Relaxed structures: Fm-3m Cu(111) on P6/mmm LaZn5(0001)

13 cells of Cu(111) on 3 of LaZn5(0001), with [13-4] along [1-100]; the film is strained by +3.0% and +3.0% in the plane and −1.9% along its normal. The learned potential PET-MAD placed the film on the substrate, for up to three pairs of terminations. DFT then relaxed up to 6 Å on each side of the interface, with the rest of the substrate held and the rest of the film rigid, and the same atoms of each slab alone.

The interface (Cu78La9Zn45), relaxed in r2SCAN+rVV10:
132
Lattice="0 9.3701 0 -8.1147 -4.685 0 0 0 35.84" pbc="T T F"
Zn -5.406 -3.117 6.737
La -5.409 0.002 6.744
La 0.001 0.002 6.744
Zn -8.111 1.568 6.737
Zn -2.701 1.568 6.737
Zn -5.41 3.121 6.733
Zn 0 3.121 6.733
La -2.704 4.687 6.744
Zn -2.705 7.806 6.733
Zn -6.766 -2.344 8.824
Zn -4.057 -2.343 8.827
Zn -2.714 0 8.822
Zn -6.762 2.342 8.827
Zn -4.061 2.341 8.824
Zn -1.352 2.342 8.827
Zn -5.419 4.685 8.822
Zn -0.009 4.685 8.822
Zn -1.356 7.026 8.824
Zn -8.113 -1.562 10.92
Zn -2.704 -1.562 10.92
La -5.41 0.002 10.93
La 0 0.002 10.93
Zn -2.708 1.559 10.92
Zn -5.408 3.123 10.92
La -2.705 4.687 10.93
Zn -5.412 6.244 10.92
Zn -0.003 6.244 10.92
Zn -6.773 -2.335 12.995
Zn -4.056 -2.339 13.001
Zn -8.111 0.002 13.013
Zn -2.704 -0.004 13.017
Zn -4.059 2.337 13.003
Zn -1.352 2.337 13.011
Zn -6.777 2.35 13.006
Zn -5.421 4.688 12.989
Zn -1.354 7.031 13.014
Zn -5.438 -3.115 15.027
Zn -5.411 3.166 15.049
Zn -8.105 -1.562 15.088
La -5.398 0.026 15.083
La -0.042 -0.002 15.121
Zn -2.71 1.558 15.094
La -2.702 4.661 15.055
Zn -0.001 6.246 15.094
Zn -2.73 7.779 15.102
Zn -6.816 -2.356 17.127
Zn -4.144 -2.373 17.117
Zn -4.003 2.484 17.137
Zn -6.777 2.577 17.118
Zn -5.419 4.776 17.12
Zn -2.91 -0.057 17.182
Zn -7.793 0.053 17.16
Zn -1.356 2.245 17.174
Zn -1.493 6.657 17.157
Cu -7.473 4.463 18.857
Cu -3.213 5.51 18.934
Cu -6.225 -0.652 18.999
Cu -4.42 1.1 19.092
Cu -5.607 -3.126 19.151
Cu -3.705 -1.276 19.202
Cu -1.791 0.586 19.188
Cu -0.024 2.353 19.195
Cu -2.593 3.037 19.15
Cu -5.082 3.573 19.167
Cu -0.841 4.864 19.204
Cu -6.978 1.74 19.263
Cu -1.219 7.482 19.297
Cu -7.098 -3.498 21.112
Cu -5.232 -1.677 21.131
Cu -7.707 -0.904 21.13
Cu -6.542 3.354 21.124
Cu -4.608 5.121 21.109
Cu -2.762 6.91 21.14
Cu -3.321 0.126 21.162
Cu -5.819 0.795 21.161
Cu -1.47 1.982 21.183
Cu -3.997 2.603 21.156
Cu -2.172 4.44 21.173
Cu -0.282 6.244 21.231
Cu -0.822 8.845 21.198
Cu -6.701 -2.049 23.13
Cu -2.329 -0.99 23.143
Cu -5.462 2.277 23.14
Cu -6.075 4.79 23.132
Cu -4.219 6.581 23.139
Cu -4.808 -0.261 23.16
Cu -7.307 0.474 23.167
Cu -0.446 0.856 23.172
Cu -2.944 1.555 23.159
Cu -7.947 3 23.172
Cu -1.065 3.381 23.157
Cu -3.597 4.065 23.16
Cu -1.726 5.87 23.175
Cu -5.648 -3.149 25.158
Cu -3.775 -1.347 25.158
Cu -6.272 -0.626 25.158
Cu -1.903 0.455 25.158
Cu -4.4 1.176 25.158
Cu -6.896 1.896 25.158
Cu -0.03 2.257 25.158
Cu -2.527 2.978 25.158
Cu -5.024 3.699 25.158
Cu -7.521 4.419 25.158
Cu -0.654 4.78 25.158
Cu -3.151 5.5 25.158
Cu -1.278 7.302 25.158
Cu -7.109 -3.515 27.155
Cu -5.236 -1.713 27.155
Cu -7.733 -0.992 27.155
Cu -3.364 0.089 27.155
Cu -5.86 0.809 27.155
Cu -1.491 1.891 27.155
Cu -3.988 2.611 27.155
Cu -6.485 3.332 27.155
Cu -2.115 4.413 27.155
Cu -4.612 5.134 27.155
Cu -0.243 6.215 27.155
Cu -2.739 6.936 27.155
Cu -0.867 8.738 27.155
Cu -6.693 -2.073 29.137
Cu -2.323 -0.992 29.137
Cu -4.82 -0.271 29.137
Cu -7.317 0.45 29.137
Cu -0.45 0.81 29.137
Cu -2.947 1.531 29.137
Cu -5.444 2.252 29.137
Cu -7.941 2.973 29.137
Cu -1.075 3.333 29.137
Cu -3.571 4.054 29.137
Cu -6.068 4.775 29.137
Cu -1.699 5.856 29.137
Cu -4.196 6.577 29.137

The strained slab of Fm-3m Cu(111) alone (Cu78), relaxed in r2SCAN+rVV10:
78
Lattice="0 9.3701 0 -8.1147 -4.685 0 0 0 23.04" pbc="T T F"
Cu -5.666 -3.124 6.545
Cu -3.793 -1.322 6.545
Cu -6.29 -0.601 6.545
Cu -1.92 0.48 6.545
Cu -4.417 1.201 6.545
Cu -6.914 1.921 6.545
Cu -0.048 2.282 6.545
Cu -2.545 3.003 6.545
Cu -5.041 3.723 6.545
Cu -7.538 4.444 6.545
Cu -0.672 4.804 6.545
Cu -3.169 5.525 6.545
Cu -1.296 7.327 6.545
Cu -7.123 -3.485 8.527
Cu -5.25 -1.683 8.527
Cu -7.747 -0.962 8.527
Cu -3.377 0.119 8.527
Cu -5.874 0.84 8.527
Cu -1.505 1.921 8.527
Cu -4.002 2.642 8.527
Cu -6.498 3.363 8.527
Cu -2.129 4.444 8.527
Cu -4.626 5.165 8.527
Cu -0.256 6.246 8.527
Cu -2.753 6.967 8.527
Cu -0.881 8.768 8.527
Cu -6.708 -2.043 10.521
Cu -2.339 -0.962 10.521
Cu -4.835 -0.242 10.521
Cu -7.332 0.479 10.521
Cu -0.466 0.84 10.521
Cu -2.963 1.56 10.521
Cu -5.46 2.281 10.521
Cu -7.957 3.002 10.521
Cu -1.09 3.362 10.521
Cu -3.587 4.083 10.521
Cu -6.084 4.804 10.521
Cu -1.714 5.885 10.521
Cu -4.211 6.606 10.521
Cu -5.668 -3.125 12.516
Cu -3.796 -1.323 12.516
Cu -6.292 -0.602 12.516
Cu -1.923 0.479 12.516
Cu -4.42 1.2 12.516
Cu -6.917 1.921 12.516
Cu -0.05 2.281 12.516
Cu -2.547 3.002 12.516
Cu -5.044 3.723 12.516
Cu -7.541 4.443 12.516
Cu -0.674 4.804 12.516
Cu -3.171 5.525 12.516
Cu -1.299 7.327 12.516
Cu -7.129 -3.491 14.512
Cu -5.256 -1.689 14.512
Cu -7.753 -0.968 14.512
Cu -3.384 0.113 14.512
Cu -5.881 0.834 14.512
Cu -1.511 1.915 14.512
Cu -4.008 2.635 14.512
Cu -6.505 3.356 14.512
Cu -2.135 4.438 14.512
Cu -4.632 5.158 14.512
Cu -0.263 6.239 14.512
Cu -2.76 6.96 14.512
Cu -0.887 8.762 14.512
Cu -6.713 -2.049 16.495
Cu -2.343 -0.967 16.495
Cu -4.84 -0.247 16.495
Cu -7.337 0.474 16.495
Cu -0.471 0.835 16.495
Cu -2.968 1.555 16.495
Cu -5.464 2.276 16.495
Cu -7.961 2.997 16.495
Cu -1.095 3.357 16.495
Cu -3.592 4.078 16.495
Cu -6.089 4.799 16.495
Cu -1.719 5.88 16.495
Cu -4.216 6.601 16.495

The interface (Cu78La9Zn45), relaxed in r2SCAN+rVV10:
132
Lattice="0 9.3701 0 -8.1147 -4.685 0 0 0 35.84" pbc="T T F"
Zn -6.762 -2.337 6.606
Zn -4.062 -2.345 6.607
Zn -2.705 -0.002 6.608
Zn -6.766 2.34 6.607
Zn -4.057 2.348 6.606
Zn -1.357 2.34 6.607
Zn -5.41 4.683 6.608
Zn 0 4.683 6.608
Zn -1.352 7.034 6.606
La -8.113 -4.684 8.697
La -5.409 0.001 8.697
La -2.704 4.686 8.697
Zn -5.412 -3.123 8.772
Zn -2.707 1.562 8.772
Zn -5.409 3.123 8.771
Zn 0.001 3.123 8.771
Zn -0.002 6.247 8.772
Zn -2.704 7.808 8.771
Zn -6.762 -2.341 10.819
Zn -2.705 0 10.818
Zn -6.761 2.341 10.819
Zn -4.057 2.344 10.819
Zn -1.351 2.341 10.819
Zn -5.41 4.685 10.818
Zn 0 4.685 10.818
Zn -4.056 7.026 10.819
Zn -1.352 7.029 10.819
Zn -5.412 -3.118 12.906
Zn -8.102 -1.567 12.908
La -5.407 -0.001 12.918
Zn -8.113 1.557 12.906
Zn -2.711 1.562 12.91
Zn -5.406 3.114 12.907
La -8.113 4.681 12.891
La -2.702 4.682 12.889
Zn -2.704 7.808 12.908
Zn -6.76 -2.326 15.004
Zn -4.071 -2.344 15.014
Zn -8.089 0.006 15.014
Zn -2.72 -0.015 15.017
Zn -6.744 2.331 15.016
Zn -4.054 2.325 15.008
Zn -1.346 2.338 14.983
Zn -5.41 4.681 14.986
Zn -1.351 7.015 14.976
La -2.693 4.668 16.755
La -0.01 9.359 16.75
La -5.397 0.009 16.867
Zn -2.584 1.533 17.212
Zn -5.34 3.216 17.213
Zn -0.068 3.154 17.213
Zn -5.5 6.187 17.2
Zn -0.02 6.325 17.216
Zn -2.694 7.673 17.193
Cu -4.476 -2.478 19.25
Cu -7.001 -2.004 19.248
Cu -2.829 -0.55 19.276
Cu -7.837 0.391 19.251
Cu -0.964 1.097 19.29
Cu -3.683 1.858 19.298
Cu -6.156 2.329 19.274
Cu -1.628 3.46 19.283
Cu -4.138 4.307 19.311
Cu -6.508 4.914 19.257
Cu -2.112 6.105 19.287
Cu -0.395 7.845 19.287
Cu -5.328 -0.082 19.558
Cu -8.027 4.623 21.248
Cu -6.079 -2.988 21.285
Cu -2.429 0.726 21.314
Cu -7.471 2.032 21.304
Cu -0.499 2.458 21.307
Cu -3.044 3.196 21.311
Cu -5.56 3.848 21.311
Cu -1.187 4.956 21.292
Cu -3.629 5.69 21.297
Cu -1.807 7.544 21.31
Cu -4.227 -1.168 21.368
Cu -6.822 -0.487 21.357
Cu -4.941 1.411 21.375
Cu -7.595 -3.344 23.291
Cu -5.737 -1.543 23.318
Cu -1.365 -0.429 23.301
Cu -3.866 0.277 23.327
Cu -6.379 0.987 23.326
Cu -1.984 2.091 23.31
Cu -4.485 2.803 23.329
Cu -7.012 3.504 23.295
Cu -0.142 3.88 23.325
Cu -2.624 4.597 23.32
Cu -5.111 5.298 23.302
Cu -0.771 6.398 23.305
Cu -3.237 7.102 23.326
Cu -4.693 -2.629 25.316
Cu -7.19 -1.908 25.316
Cu -2.821 -0.827 25.316
Cu -5.317 -0.106 25.316
Cu -7.814 0.614 25.316
Cu -0.948 0.975 25.316
Cu -3.445 1.696 25.316
Cu -5.942 2.416 25.316
Cu -1.572 3.498 25.316
Cu -4.069 4.218 25.316
Cu -6.566 4.939 25.316
Cu -2.196 6.02 25.316
Cu -0.324 7.822 25.316
Cu -6.154 -2.995 27.313
Cu -4.282 -1.194 27.313
Cu -6.778 -0.473 27.313
Cu -2.409 0.608 27.313
Cu -4.906 1.329 27.313
Cu -7.403 2.05 27.313
Cu -0.536 2.41 27.313
Cu -3.033 3.131 27.313
Cu -5.53 3.852 27.313
Cu -8.027 4.573 27.313
Cu -1.161 4.933 27.313
Cu -3.657 5.654 27.313
Cu -1.785 7.456 27.313
Cu -7.61 -3.355 29.295
Cu -5.738 -1.553 29.295
Cu -1.368 -0.472 29.295
Cu -3.865 0.249 29.295
Cu -6.362 0.97 29.295
Cu -1.992 2.051 29.295
Cu -4.489 2.772 29.295
Cu -6.986 3.493 29.295
Cu -0.12 3.853 29.295
Cu -2.617 4.574 29.295
Cu -5.114 5.294 29.295
Cu -0.744 6.376 29.295
Cu -3.241 7.096 29.295
